Relaxed structures from a DFT study of Os on Al's site in Al2O3 (R-3c)

They can include metastable forms and reference structures, such as a clean host or a free molecule. Learned potentials proposed many of the starting structures, and made any amorphous part.

A periodic cell (Al75O114Os, charge -1), relaxed in HSE06:
190
Lattice="4.7596 10.9917 -4.3321 7.1393 -9.6178 -4.3321 -11.8989 -1.374 -4.3321" pbc="T T T"
Al 0.002 -0.002 -11.073
Al 0 -2.749 -10.59
Al -2.378 1.373 -10.584
Al 2.379 1.377 -10.589
O -0.724 -1.266 -9.756
O -0.723 1.263 -9.753
O -3.118 -5.377 -9.749
O -0.924 -4.12 -9.747
O -3.107 -2.858 -9.745
O 1.652 -2.852 -9.75
O 4.029 -1.273 -9.742
O -3.302 0.002 -9.742
O 1.457 -0.002 -9.747
O 6.209 -0.002 -9.716
O 4.003 1.251 -9.708
O -3.111 2.86 -9.745
O 1.649 2.86 -9.747
O -0.923 4.111 -9.749
O -3.109 5.382 -9.747
Al -4.763 -5.495 -8.904
Al -0.002 -5.503 -8.911
Al -2.374 -1.368 -8.903
Al 2.381 -1.374 -8.902
Al 7.145 -1.372 -8.901
Al 0.001 2.744 -8.904
Al 4.759 2.742 -8.901
Al -4.768 2.75 -8.903
Al -2.373 6.872 -8.911
Al -4.762 -8.245 -8.426
Al -2.382 -4.121 -8.424
Al 2.379 -4.12 -8.427
Al -4.759 0 -8.394
Al 0.011 -0.001 -8.432
Al 4.763 0.002 -8.409
Al 9.515 0.002 -8.409
Al -2.379 4.12 -8.424
Al 2.382 4.121 -8.426
Al -4.761 8.242 -8.427
O -3.842 -9.618 -7.582
O -6.408 -8.358 -7.576
O -1.662 -8.353 -7.585
O -4.032 -6.761 -7.582
O 0.728 -6.749 -7.577
O -6.221 -5.506 -7.589
O -1.462 -5.491 -7.576
O 3.303 -5.475 -7.571
O -4.034 -4.24 -7.585
O 0.727 -4.231 -7.583
O 5.491 -4.23 -7.582
O -6.427 -2.657 -7.619
O -1.646 -2.641 -7.582
O 3.108 -2.636 -7.584
O 7.865 -2.637 -7.576
O -3.831 -1.381 -7.581
O 0.928 -1.376 -7.583
O 5.681 -1.376 -7.573
O 10.445 -1.372 -7.574
O -6.42 -0.114 -7.581
O -1.625 -0.115 -7.619
O 3.109 -0.116 -7.574
O 7.867 -0.113 -7.566
O -4.028 1.494 -7.581
O 0.74 1.488 -7.589
O 5.487 1.487 -7.566
O 10.25 1.486 -7.573
O -1.451 2.748 -7.585
O 8.063 2.748 -7.566
O -6.227 2.772 -7.619
O 3.303 2.751 -7.576
O -4.03 4.017 -7.582
O 0.732 4.01 -7.582
O 5.487 4.012 -7.573
O -6.412 5.613 -7.583
O -1.653 5.602 -7.576
O 3.111 5.603 -7.582
O -3.839 6.867 -7.583
O 0.926 6.859 -7.585
O -6.41 8.132 -7.584
O -1.658 8.127 -7.577
O -4.049 9.72 -7.571
Al -7.141 -6.872 -6.738
Al -2.378 -6.874 -6.743
Al 2.374 -6.835 -6.71
Al -4.781 -2.761 -6.747
Al 0.004 -2.749 -6.738
Al 4.758 -2.748 -6.741
Al 9.518 -2.745 -6.738
Al -7.14 1.399 -6.747
Al -2.358 1.362 -6.747
Al 2.383 1.374 -6.738
Al 7.139 1.374 -6.72
Al -4.76 5.5 -6.739
Al 0.002 5.499 -6.743
Al 4.76 5.498 -6.741
Al -2.407 9.595 -6.71
Al 2.38 -9.618 -6.251
Al -4.757 -5.511 -6.257
Al -0.008 -5.496 -6.262
Al 4.763 -5.497 -6.257
Al -7.154 -1.372 -6.26
Al -2.374 -1.388 -6.26
Al 2.379 -1.374 -6.258
Al 7.138 -1.375 -6.252
Al 4.76 2.75 -6.252
Al -9.533 2.753 -6.257
Al -4.75 2.76 -6.26
Al 0.012 2.757 -6.257
Al -2.376 6.863 -6.262
Al 2.378 6.868 -6.257
Al 7.14 6.871 -6.258
O -5.559 -1.638 -5.481
O -2.941 0.127 -5.481
O -5.779 1.512 -5.481
O 4.036 -9.736 -5.384
O 1.654 -8.124 -5.384
O 6.406 -8.13 -5.414
O -0.921 -6.875 -5.414
O 3.842 -6.84 -5.376
O -3.103 -5.616 -5.417
O 1.643 -5.601 -5.41
O 6.412 -5.606 -5.415
O -5.488 -4.065 -5.414
O -0.729 -4.014 -5.414
O 4.029 -4.009 -5.415
O -8.082 -2.759 -5.42
O -3.298 -2.757 -5.414
O 1.464 -2.752 -5.417
O 6.215 -2.754 -5.421
O -10.251 -1.484 -5.414
O -0.709 -1.498 -5.42
O 4.025 -1.488 -5.424
O -7.878 0.113 -5.414
O 1.653 0.113 -5.415
O 6.412 0.111 -5.41
O -10.451 1.373 -5.417
O -0.875 1.402 -5.414
O 3.838 1.372 -5.413
O -3.102 2.645 -5.414
O 1.661 2.641 -5.417
O 6.409 2.635 -5.41
O -7.916 2.663 -5.414
O -0.725 4.242 -5.417
O 4.027 4.238 -5.421
O -5.488 4.257 -5.42
O -3.299 5.497 -5.414
O 1.458 5.494 -5.415
O 6.218 5.502 -5.424
O -0.725 6.761 -5.414
O 4.033 6.759 -5.415
O 1.675 8.337 -5.376
O 6.404 8.352 -5.417
O 3.847 9.621 -5.41
Al 4.755 -8.24 -4.569
Al -2.385 -4.123 -4.569
Al 2.379 -4.123 -4.57
Al -9.517 0.005 -4.569
Al -0.005 0.005 -4.579
Al 4.762 -0.008 -4.571
Al -2.376 4.118 -4.569
Al 2.383 4.125 -4.572
Al 4.759 8.245 -4.57
Os -4.76 0 -4.47
Al 2.38 -6.874 -4.077
Al 4.754 -2.757 -4.1
Al -4.762 -2.727 -4.106
Al 0.003 -2.748 -4.095
Al -7.12 1.365 -4.106
Al -2.397 1.362 -4.106
Al 2.381 1.375 -4.092
Al 0 5.499 -4.094
Al 4.755 5.506 -4.1
O 0.923 -4.122 -3.252
O 3.104 -2.863 -3.251
O 0.732 -1.262 -3.251
O 3.296 -0.002 -3.25
O -1.643 2.869 -3.252
O 3.105 2.865 -3.253
O 3.101 5.393 -3.257
O 3.105 -5.382 -3.242
O -1.634 -2.871 -3.239
O -1.449 -0.003 -3.245
O 0.735 1.263 -3.244
O 0.921 4.125 -3.25
O -3.988 -1.384 -3.12
O -6.344 0.024 -3.12
O -3.946 1.36 -3.12
Al -2.346 -1.386 -2.378
Al 2.377 -1.377 -2.406
Al -0.004 2.748 -2.411
Al 0.004 0.007 -1.929

A periodic cell (Al75O114Os, net moment 1 μB), relaxed in HSE06:
190
Lattice="4.7596 10.9917 -4.3321 7.1393 -9.6178 -4.3321 -11.8989 -1.374 -4.3321" pbc="T T T"
Al -0.005 -0.001 -11.075
Al -0.005 -2.748 -10.593
Al -2.38 1.375 -10.589
Al 2.352 1.384 -10.601
O -0.923 4.116 -9.752
O -3.109 5.379 -9.751
O -3.108 -5.385 -9.75
O -0.925 -4.12 -9.748
O -3.108 -2.862 -9.744
O 1.642 -2.862 -9.744
O -0.732 -1.262 -9.748
O 4.013 -1.332 -9.672
O -3.302 0 -9.744
O 1.454 -0.001 -9.746
O 6.286 0.02 -9.671
O -0.732 1.261 -9.743
O 3.978 1.312 -9.671
O -3.11 2.858 -9.747
O 1.644 2.867 -9.746
Al -4.758 -5.495 -8.906
Al 0.002 -5.485 -8.906
Al -2.38 -1.375 -8.904
Al 2.348 -1.382 -8.883
Al 7.162 -1.397 -8.883
Al -4.762 2.749 -8.906
Al -0.002 2.749 -8.904
Al 4.768 2.779 -8.883
Al -2.367 6.854 -8.921
Al -4.771 -8.236 -8.425
Al -2.379 -4.122 -8.424
Al 2.38 -4.122 -8.422
Al -4.759 0.001 -8.418
Al -0.007 0.006 -8.425
Al 9.519 0.001 -8.422
Al -2.381 4.109 -8.425
Al 2.379 4.121 -8.422
Al -4.78 8.218 -8.439
Al 4.759 0 -8.34
O -3.872 -9.6 -7.579
O -6.419 -8.354 -7.582
O -1.656 -8.356 -7.577
O -4.03 -6.755 -7.584
O 0.729 -6.738 -7.586
O -6.218 -5.5 -7.585
O -1.458 -5.493 -7.582
O 3.304 -5.493 -7.58
O -4.027 -4.235 -7.588
O 0.728 -4.226 -7.582
O 5.487 -4.233 -7.58
O -6.413 -2.636 -7.577
O -1.651 -2.636 -7.582
O 3.098 -2.64 -7.565
O 7.866 -2.644 -7.578
O -3.837 -1.376 -7.579
O 0.916 -1.369 -7.578
O 5.686 -1.379 -7.557
O 10.435 -1.379 -7.582
O -6.41 -0.113 -7.577
O -1.653 -0.113 -7.581
O 3.102 -0.113 -7.557
O 7.876 -0.119 -7.565
O -4.027 1.488 -7.585
O 0.73 1.486 -7.58
O 5.49 1.492 -7.557
O 10.244 1.486 -7.58
O -1.455 2.74 -7.582
O 8.061 2.746 -7.58
O -6.218 2.752 -7.588
O 3.303 2.759 -7.565
O -4.034 4.009 -7.584
O 0.73 4.007 -7.58
O 5.495 4.013 -7.578
O -6.413 5.606 -7.582
O -1.65 5.569 -7.579
O 3.115 5.605 -7.582
O -3.835 6.866 -7.577
O 0.939 6.859 -7.586
O -1.585 8.012 -7.633
O -6.429 8.123 -7.586
O -4.169 9.732 -7.633
Al -7.14 -6.869 -6.739
Al -2.378 -6.867 -6.738
Al 2.381 -6.865 -6.743
Al -4.761 -2.755 -6.743
Al 4.755 -2.755 -6.729
Al 9.518 -2.751 -6.738
Al -0.003 -2.746 -6.738
Al -7.133 1.376 -6.743
Al -2.38 1.373 -6.739
Al 2.375 1.382 -6.729
Al 7.148 1.374 -6.729
Al -4.763 5.496 -6.738
Al 0.003 5.492 -6.743
Al 4.762 5.497 -6.738
Os -2.38 9.618 -6.694
Al 2.402 -9.599 -6.269
Al -4.755 -5.504 -6.264
Al 0.002 -5.492 -6.261
Al 4.76 -5.497 -6.257
Al -2.379 -1.374 -6.26
Al -9.52 2.749 -6.26
Al -0.001 2.748 -6.257
Al -4.755 2.756 -6.264
Al -2.375 6.841 -6.269
Al 2.382 6.866 -6.261
Al 7.139 6.869 -6.26
Al -7.14 -1.374 -6.245
Al 2.379 -1.374 -6.242
Al 7.14 -1.375 -6.242
Al 4.76 2.749 -6.242
O 4.04 -9.727 -5.414
O 1.652 -8.129 -5.414
O 6.406 -8.129 -5.42
O -0.92 -6.861 -5.412
O 3.838 -6.867 -5.411
O -3.105 -5.609 -5.418
O 1.652 -5.606 -5.416
O 6.41 -5.606 -5.415
O -5.476 -4.023 -5.441
O -0.726 -4.009 -5.416
O 4.031 -4.011 -5.412
O -8.065 -2.751 -5.41
O -3.295 -2.751 -5.416
O 1.455 -2.747 -5.411
O 6.216 -2.75 -5.409
O -10.266 -1.49 -5.441
O -5.485 -1.486 -5.41
O -0.73 -1.486 -5.418
O 4.031 -1.486 -5.406
O -7.87 0.116 -5.41
O -3.104 0.114 -5.419
O 1.65 0.113 -5.409
O 6.411 0.112 -5.406
O -10.446 1.377 -5.419
O -5.677 1.391 -5.441
O -0.921 1.373 -5.415
O 3.836 1.374 -5.406
O -7.87 2.644 -5.416
O -3.104 2.638 -5.42
O 1.65 2.636 -5.412
O 6.412 2.636 -5.409
O -5.489 4.238 -5.418
O -0.727 4.232 -5.411
O 4.032 4.235 -5.411
O -3.305 5.487 -5.414
O 1.458 5.494 -5.416
O 6.217 5.497 -5.418
O -0.727 6.756 -5.414
O 4.03 6.755 -5.416
O 1.657 8.349 -5.412
O 6.404 8.35 -5.416
O 3.834 9.615 -5.418
Al 4.761 -8.243 -4.572
Al -2.372 -4.129 -4.574
Al 2.379 -4.122 -4.572
Al -9.54 -0.004 -4.589
Al -4.753 0.02 -4.588
Al 0 -0.002 -4.574
Al 4.759 0 -4.561
Al -2.38 4.12 -4.572
Al 2.38 4.122 -4.572
Al 4.749 8.24 -4.574
Al 2.388 -6.867 -4.093
Al -4.727 -2.752 -4.107
Al 0 -2.749 -4.092
Al 4.76 -2.749 -4.086
Al -7.152 1.404 -4.107
Al -2.368 1.379 -4.092
Al 2.378 1.374 -4.086
Al -0.002 5.487 -4.093
Al 4.759 5.496 -4.092
O 0.726 -1.265 -3.256
O -1.456 -0.003 -3.252
O -6.146 0.118 -3.301
O 0.725 1.264 -3.253
O -1.646 2.866 -3.25
O 3.108 -5.382 -3.249
O 0.922 -4.122 -3.25
O -1.649 -2.861 -3.25
O 3.107 -2.859 -3.247
O -4.029 -1.259 -3.245
O 3.303 0.002 -3.245
O -3.998 1.283 -3.247
O 3.11 2.861 -3.247
O 0.924 4.121 -3.249
O 3.108 5.384 -3.25
Al -2.378 -1.377 -2.406
Al 2.374 -1.369 -2.411
Al 0 2.748 -2.407
Al -0.009 0 -1.932

A periodic cell (Al75O114Os, charge +2, net moment 3 μB), relaxed in HSE06:
190
Lattice="4.7596 10.9917 -4.3321 7.1393 -9.6178 -4.3321 -11.8989 -1.374 -4.3321" pbc="T T T"
Al 0.006 0.003 -11.098
Al 0.015 -2.763 -10.606
Al -2.374 1.395 -10.606
Al 2.382 1.375 -10.591
O -3.117 -2.868 -9.756
O -0.717 -1.265 -9.756
O -3.306 0.012 -9.756
O -0.922 4.123 -9.752
O -3.107 5.387 -9.752
O -3.118 -5.384 -9.75
O -0.929 -4.118 -9.74
O 1.652 -2.864 -9.748
O 4.033 -1.265 -9.745
O 1.461 -0.007 -9.75
O 6.217 -0.001 -9.748
O -0.729 1.255 -9.74
O 4.029 1.26 -9.744
O -3.106 2.863 -9.748
O 1.65 2.858 -9.746
Al -2.38 -1.374 -9.089
Al -4.777 -5.5 -8.911
Al 0.005 -5.501 -8.911
Al 2.392 -1.386 -8.911
Al 7.137 -1.376 -8.912
Al 4.76 2.745 -8.904
Al -4.755 2.766 -8.911
Al 0.002 2.756 -8.911
Al -2.395 6.869 -8.903
Al -2.396 -4.175 -8.459
Al -4.798 0.041 -8.459
Al 0.054 0.013 -8.459
Al -4.758 -8.24 -8.422
Al 2.395 -4.132 -8.438
Al 4.755 0 -8.422
Al 9.519 0 -8.432
Al -2.379 4.141 -8.438
Al 2.382 4.103 -8.419
Al -4.76 8.245 -8.424
O -3.838 -9.614 -7.581
O -6.409 -8.354 -7.582
O -1.657 -8.355 -7.578
O 0.726 -6.763 -7.58
O -4.03 -6.749 -7.58
O -6.214 -5.486 -7.582
O -1.456 -5.494 -7.578
O 3.308 -5.502 -7.587
O 0.747 -4.257 -7.591
O -4.025 -4.218 -7.574
O 5.487 -4.231 -7.585
O -6.441 -2.64 -7.591
O -1.606 -2.65 -7.602
O 3.098 -2.638 -7.582
O 7.866 -2.633 -7.586
O -3.873 -1.406 -7.602
O 0.905 -1.376 -7.574
O 5.679 -1.373 -7.582
O 10.44 -1.372 -7.581
O -6.41 -0.114 -7.578
O -1.662 -0.065 -7.602
O 3.1 -0.115 -7.58
O 7.87 -0.112 -7.581
O -4.021 1.473 -7.574
O 0.726 1.486 -7.578
O 5.485 1.483 -7.581
O 10.246 1.484 -7.581
O -6.21 2.743 -7.58
O 3.304 2.743 -7.578
O 8.065 2.749 -7.586
O -1.447 2.776 -7.591
O -4.024 4.003 -7.582
O 0.734 4.011 -7.58
O 5.489 4.006 -7.579
O -6.41 5.605 -7.582
O -1.648 5.616 -7.587
O 3.115 5.6 -7.577
O -3.839 6.868 -7.585
O 0.93 6.872 -7.586
O -6.412 8.129 -7.586
O -1.666 8.135 -7.577
O -4.036 9.731 -7.579
Al 9.518 -2.755 -6.766
Al 7.133 1.378 -6.766
Al -7.139 -6.864 -6.747
Al -2.38 -6.874 -6.736
Al 2.379 -6.869 -6.738
Al -4.862 -2.805 -6.743
Al 0.101 -2.807 -6.743
Al 4.754 -2.75 -6.747
Al -7.143 1.376 -6.736
Al 2.383 1.376 -6.736
Al -2.379 1.491 -6.743
Al -4.755 5.493 -6.747
Al -0.001 5.495 -6.738
Al 4.765 5.484 -6.728
Al -2.394 9.619 -6.728
Al -4.752 -5.514 -6.256
Al 0.001 -5.518 -6.256
Al 4.757 -5.494 -6.256
Al -7.16 -1.363 -6.256
Os -2.38 -1.374 -6.326
Al 2.391 -1.358 -6.256
Al 7.118 -1.379 -6.274
Al -9.52 2.745 -6.259
Al 4.757 2.75 -6.259
Al -4.779 2.751 -6.256
Al 0.019 2.761 -6.256
Al -2.381 6.868 -6.256
Al 7.141 6.871 -6.256
Al 2.377 -9.617 -6.236
Al 2.38 6.867 -6.236
O 4.032 -9.731 -5.422
O 1.65 -8.132 -5.415
O 6.409 -8.131 -5.416
O -0.925 -6.872 -5.411
O 3.835 -6.871 -5.422
O -3.103 -5.608 -5.411
O 1.649 -5.608 -5.417
O 6.407 -5.608 -5.413
O -5.482 -4.011 -5.411
O -0.719 -3.992 -5.424
O 4.027 -4.009 -5.42
O -3.285 -2.782 -5.406
O -8.061 -2.746 -5.417
O 1.455 -2.741 -5.411
O 6.213 -2.746 -5.416
O -10.248 -1.485 -5.415
O -5.478 -1.503 -5.424
O -0.708 -1.454 -5.406
O 4.029 -1.485 -5.42
O -7.87 0.115 -5.411
O -3.147 0.114 -5.406
O 1.648 0.118 -5.411
O 6.417 0.116 -5.408
O -10.443 1.377 -5.412
O -5.686 1.369 -5.411
O -0.943 1.374 -5.424
O 3.839 1.374 -5.414
O -7.87 2.638 -5.414
O -3.113 2.632 -5.411
O 1.654 2.636 -5.411
O 6.415 2.644 -5.418
O -5.488 4.233 -5.42
O -0.728 4.232 -5.417
O 4.034 4.234 -5.412
O -3.301 5.493 -5.42
O 1.457 5.496 -5.415
O 6.218 5.5 -5.413
O -0.727 6.758 -5.422
O 4.032 6.759 -5.416
O 1.651 8.358 -5.422
O 6.41 8.358 -5.422
O 3.835 9.617 -5.422
Al 4.758 -8.24 -4.58
Al 2.388 -4.134 -4.571
Al -9.523 0.001 -4.571
Al 4.751 -0.002 -4.578
Al -2.373 4.136 -4.571
Al 2.382 4.125 -4.572
Al 4.763 8.243 -4.58
Al -2.345 -4.178 -4.529
Al -4.826 -0.002 -4.529
Al 0.031 0.059 -4.529
Al 2.379 -6.87 -4.091
Al 4.742 -2.756 -4.106
Al -7.157 1.381 -4.087
Al 2.394 1.386 -4.087
Al 0.001 5.496 -4.091
Al 4.762 5.493 -4.089
Al -4.796 -2.76 -4.047
Al 0.028 -2.772 -4.047
Al -2.373 1.411 -4.047
O 3.111 -5.384 -3.252
O -1.644 -2.857 -3.265
O 3.099 -2.861 -3.255
O -4.033 -1.27 -3.265
O 0.723 -1.256 -3.254
O -1.464 0.005 -3.265
O -4.033 1.254 -3.254
O 0.927 -4.136 -3.245
O -6.227 -0.002 -3.245
O 3.299 0.005 -3.248
O 0.732 1.272 -3.245
O -1.642 2.872 -3.245
O 3.111 2.864 -3.246
O 0.925 4.126 -3.247
O 3.112 5.383 -3.249
Al -2.38 -1.374 -2.406
Al 2.381 -1.374 -2.406
Al 0.007 2.76 -2.396
Al 0.002 0.002 -1.904

A periodic cell (Al75O114Os, charge +3, net moment 2 μB), relaxed in HSE06:
190
Lattice="4.7596 10.9917 -4.3321 7.1393 -9.6178 -4.3321 -11.8989 -1.374 -4.3321" pbc="T T T"
Al 0.008 0.003 -11.108
Al 0.02 -2.77 -10.612
Al -2.372 1.399 -10.607
Al 2.382 1.377 -10.591
O -3.125 -2.878 -9.76
O -0.712 -1.267 -9.756
O 1.462 -0.012 -9.75
O -0.918 4.128 -9.754
O -3.1 5.391 -9.756
O -3.122 -5.384 -9.747
O -0.931 -4.118 -9.739
O 1.65 -2.865 -9.747
O 4.034 -1.266 -9.745
O -3.299 0.01 -9.745
O 6.217 -0.002 -9.75
O -0.731 1.249 -9.734
O 4.027 1.259 -9.743
O -3.102 2.864 -9.747
O 1.649 2.861 -9.747
Al -2.377 -1.392 -9.145
Al -4.784 -5.502 -8.916
Al 0.007 -5.507 -8.917
Al 2.398 -1.39 -8.916
Al 7.136 -1.376 -8.916
Al 4.762 2.743 -8.903
Al -4.752 2.769 -8.912
Al 0.001 2.758 -8.913
Al -2.397 6.871 -8.903
Al -2.396 -4.187 -8.465
Al 0.065 0.015 -8.474
Al -4.805 0.051 -8.466
Al -4.758 -8.237 -8.419
Al 2.401 -4.139 -8.447
Al 4.751 -0.001 -8.42
Al 9.519 0 -8.433
Al -2.377 4.145 -8.442
Al 2.384 4.095 -8.418
Al -4.76 8.245 -8.425
O -3.839 -9.612 -7.58
O -6.406 -8.353 -7.58
O -1.657 -8.355 -7.577
O 0.727 -6.768 -7.58
O -4.029 -6.738 -7.58
O -6.209 -5.475 -7.581
O -1.453 -5.492 -7.576
O 3.309 -5.506 -7.59
O 0.755 -4.274 -7.599
O -4.014 -4.194 -7.555
O 5.484 -4.228 -7.587
O -6.46 -2.638 -7.603
O -1.6 -2.649 -7.607
O 3.084 -2.639 -7.581
O 7.864 -2.633 -7.591
O -3.855 -1.402 -7.592
O 0.881 -1.375 -7.558
O 5.676 -1.374 -7.583
O 10.439 -1.371 -7.579
O -6.409 -0.117 -7.578
O -1.682 -0.077 -7.578
O 3.09 -0.118 -7.581
O 7.871 -0.112 -7.58
O -4.018 1.467 -7.568
O 0.718 1.484 -7.578
O 5.483 1.48 -7.58
O 10.246 1.482 -7.578
O -6.207 2.74 -7.58
O 3.303 2.74 -7.578
O 8.067 2.746 -7.584
O -1.445 2.781 -7.593
O -4.02 4 -7.583
O 0.735 4.013 -7.582
O 5.491 4 -7.578
O -6.41 5.605 -7.584
O -1.643 5.623 -7.595
O 3.121 5.597 -7.573
O -3.84 6.866 -7.588
O 0.943 6.884 -7.601
O -6.412 8.127 -7.59
O -1.676 8.137 -7.576
O -4.039 9.731 -7.58
Al -4.907 -2.806 -6.768
Al 0.117 -2.84 -6.768
Al 9.516 -2.758 -6.773
Al 4.747 -2.749 -6.754
Al 7.13 1.377 -6.772
Al -4.753 5.49 -6.753
Al -7.134 -6.861 -6.75
Al -2.378 -6.875 -6.737
Al 2.38 -6.871 -6.739
Al -7.144 1.377 -6.736
Al 2.379 1.377 -6.737
Al -2.383 1.516 -6.738
Al 0.001 5.498 -6.742
Al 4.771 5.471 -6.719
Al -2.4 9.622 -6.725
Al -4.744 -5.512 -6.254
Al 0.005 -5.531 -6.26
Al 4.755 -5.494 -6.258
Al -7.173 -1.356 -6.259
Os -2.374 -1.376 -6.341
Al 2.384 -1.353 -6.254
Al 7.109 -1.383 -6.281
Al -9.52 2.745 -6.258
Al -4.785 2.75 -6.255
Al 4.756 2.747 -6.258
Al 0.021 2.768 -6.258
Al -2.382 6.867 -6.257
Al 7.147 6.868 -6.254
Al 2.374 -9.617 -6.231
Al 2.382 6.863 -6.225
O 4.033 -9.732 -5.423
O 1.651 -8.132 -5.415
O 6.408 -8.129 -5.414
O -0.925 -6.871 -5.408
O 3.834 -6.873 -5.423
O -3.095 -5.598 -5.411
O 1.648 -5.607 -5.418
O 6.403 -5.607 -5.411
O -5.455 -3.993 -5.409
O -0.714 -3.975 -5.43
O 4.022 -4.009 -5.424
O -8.058 -2.746 -5.421
O -3.204 -2.709 -5.392
O 1.43 -2.732 -5.407
O 6.209 -2.745 -5.415
O -10.248 -1.487 -5.418
O -5.467 -1.512 -5.436
O 4.022 -1.486 -5.425
O -0.789 -1.385 -5.435
O -7.871 0.116 -5.411
O -3.143 0.084 -5.405
O 1.635 0.119 -5.41
O 6.421 0.115 -5.404
O -10.445 1.38 -5.409
O -5.685 1.365 -5.412
O -0.949 1.38 -5.426
O 3.835 1.373 -5.415
O -7.869 2.637 -5.415
O -3.117 2.625 -5.405
O 1.652 2.636 -5.411
O 6.418 2.643 -5.418
O -5.487 4.231 -5.425
O -0.729 4.235 -5.42
O 4.035 4.232 -5.411
O -3.3 5.492 -5.423
O 1.456 5.496 -5.419
O 6.22 5.499 -5.41
O -0.724 6.76 -5.431
O 4.033 6.761 -5.42
O 1.654 8.358 -5.428
O 6.409 8.358 -5.43
O 3.835 9.616 -5.425
Al 4.758 -8.239 -4.58
Al 2.392 -4.143 -4.572
Al -9.525 0.002 -4.571
Al 4.745 -0.002 -4.586
Al -2.371 4.139 -4.57
Al 2.381 4.125 -4.571
Al 4.765 8.243 -4.581
Al -2.318 -4.202 -4.512
Al -4.834 -0.003 -4.524
Al 0.036 0.098 -4.505
Al 2.38 -6.873 -4.09
Al 4.732 -2.76 -4.117
Al -7.159 1.379 -4.086
Al 2.399 1.392 -4.086
Al -0.001 5.496 -4.093
Al 4.764 5.49 -4.086
Al -4.816 -2.756 -4.025
Al 0.058 -2.801 -4.018
Al -2.374 1.423 -4.034
O 3.117 -5.386 -3.254
O 3.092 -2.862 -3.263
O -1.629 -2.846 -3.286
O -4.031 -1.275 -3.27
O 0.71 -1.255 -3.27
O -1.465 0.013 -3.267
O -4.033 1.248 -3.257
O 3.112 5.383 -3.25
O 0.936 -4.154 -3.239
O -6.228 -0.007 -3.247
O 3.293 0.006 -3.25
O 0.735 1.279 -3.237
O -1.638 2.877 -3.243
O 3.112 2.866 -3.246
O 0.926 4.129 -3.247
Al -2.379 -1.37 -2.403
Al 2.378 -1.373 -2.409
Al 0.008 2.767 -2.39
Al 0 0.007 -1.892
